Relaxed structures from a DFT study of these cases:
- an inhibitor layer of benzaldehyde (bound by benzaldehyde → C7H5O* + ½ H2) on bare Mo(110)
- a full inhibitor layer of benzaldehyde (bound by benzaldehyde → C7H5O* + ½ H2) on bare Mo(110)

They can include metastable forms and reference structures, such as a clean host or a free molecule. Learned potentials proposed many of the starting structures, and made any amorphous part.

A slab (C14H10Mo88O2), relaxed in r2SCAN+rVV10 with the first 44 atoms held:
114
Lattice="12.9631 0 0 -6.1003 11.8623 0 0 0 27.5" pbc="T T F"
Mo 6.482 0 6
Mo 9.15 0.539 6
Mo 11.819 1.078 6
Mo 1.525 1.618 6
Mo 4.194 2.157 6
Mo 6.863 2.696 6
Mo 9.532 3.235 6
Mo -0.762 3.774 6
Mo 1.906 4.314 6
Mo 4.575 4.853 6
Mo 7.244 5.392 6
Mo -3.05 5.931 6
Mo -0.381 6.47 6
Mo 2.288 7.01 6
Mo 4.957 7.549 6
Mo 7.625 8.088 6
Mo -2.669 8.627 6
Mo 0 9.166 6
Mo 2.669 9.706 6
Mo 5.338 10.245 6
Mo -4.957 10.784 6
Mo -2.288 11.323 6
Mo 0 0 8.223
Mo 2.669 0.539 8.223
Mo 5.338 1.078 8.223
Mo 8.007 1.618 8.223
Mo 10.676 2.157 8.223
Mo 0.381 2.696 8.223
Mo 3.05 3.235 8.223
Mo 5.719 3.774 8.223
Mo 8.388 4.314 8.223
Mo -1.906 4.853 8.223
Mo 0.763 5.392 8.223
Mo 3.431 5.931 8.223
Mo 6.1 6.47 8.223
Mo 8.769 7.01 8.223
Mo -1.525 7.549 8.223
Mo 1.144 8.088 8.223
Mo 3.813 8.627 8.223
Mo 6.482 9.166 8.223
Mo -3.813 9.706 8.223
Mo -1.144 10.245 8.223
Mo 1.525 10.784 8.223
Mo 4.194 11.323 8.223
Mo 11.817 1.041 10.441
Mo 9.537 3.238 10.445
Mo 1.875 4.35 10.411
Mo 7.238 5.396 10.438
Mo 5.356 10.199 10.404
Mo -4.956 10.779 10.448
Mo 9.141 0.534 10.459
Mo 1.531 1.644 10.466
Mo 4.188 2.155 10.481
Mo 6.851 2.721 10.467
Mo -0.759 3.766 10.451
Mo 4.552 4.855 10.468
Mo 9.898 5.915 10.461
Mo -0.413 6.472 10.476
Mo 2.277 7.023 10.459
Mo 4.961 7.54 10.46
Mo 7.654 8.078 10.462
Mo -2.652 8.641 10.464
Mo 0.014 9.178 10.453
Mo 2.685 9.715 10.483
Mo -2.275 11.326 10.452
Mo 0.396 11.855 10.479
Mo 6.811 11.811 12.54
Mo 8.03 1.643 12.628
Mo 10.723 2.158 12.567
Mo 0.41 2.722 12.569
Mo 5.761 3.887 12.627
Mo 0.786 5.389 12.578
Mo 3.418 5.918 12.6
Mo 6.085 6.473 12.59
Mo 8.778 7.038 12.572
Mo -1.495 7.523 12.562
Mo 1.158 8.098 12.597
Mo 3.825 8.625 12.597
Mo 6.466 9.149 12.573
Mo 1.526 10.76 12.649
Mo 2.545 0.482 12.652
Mo 5.278 1.158 12.676
Mo 3.039 3.277 12.68
Mo 8.379 4.309 12.742
Mo -1.896 4.867 12.741
Mo -3.8 9.669 12.666
Mo -1.107 10.288 12.746
Mo 4.279 11.292 12.676
O 8.205 0.25 14.24
C 9.537 0.7 14.196
C 4.159 2.308 14.243
O 5.48 2.659 14.33
C 3.946 0.934 14.686
C 9.652 2.064 14.696
C 5.067 0.007 14.817
C 10.928 2.73 14.801
C 8.422 2.862 14.769
C -2.617 9.973 14.827
C -3.727 10.897 14.827
C 2.593 0.453 14.854
C -1.991 4.179 14.964
C 8.484 4.277 14.984
C 9.763 4.924 14.97
C -1.27 10.467 14.978
H 6.027 0.39 15.146
H 7.514 2.367 15.09
H 11.761 2.145 15.179
H -2.808 8.966 15.182
H -4.686 10.537 15.185
H 1.867 1.113 15.309
H 9.8 5.961 15.286
H -1.107 4.626 15.404
H 7.639 4.787 15.428
H -0.537 9.856 15.487
